Relaxed structures from a DFT study of gaseous PtBr2; name: platinum dibromide

They can include metastable forms and fragments. An ion may have rearranged or come apart. Learned potentials proposed many of the starting structures.

The neutral form of PtBr2 (2 Br and 1 Pt atoms, triplet), relaxed in ωB97X-D3(BJ):
3
pbc="F F F"
Pt 0 0 0
Br 2.144 -0.176 0.774
Br -2.144 0.176 -0.774

The cation of PtBr2 (2 Br and 1 Pt atoms, charge +1, doublet), relaxed in ωB97X-D3(BJ):
3
pbc="F F F"
Pt -0.78 -0.112 0.523
Br 0.042 1.75 -0.462
Br 0.738 -1.638 -0.06

The anion of PtBr2 (2 Br and 1 Pt atoms, charge -1, doublet), relaxed in ωB97X-D3(BJ):
3
pbc="F F F"
Pt 0 -0.002 -0.001
Br 2.226 -0.163 0.845
Br -2.226 0.165 -0.845
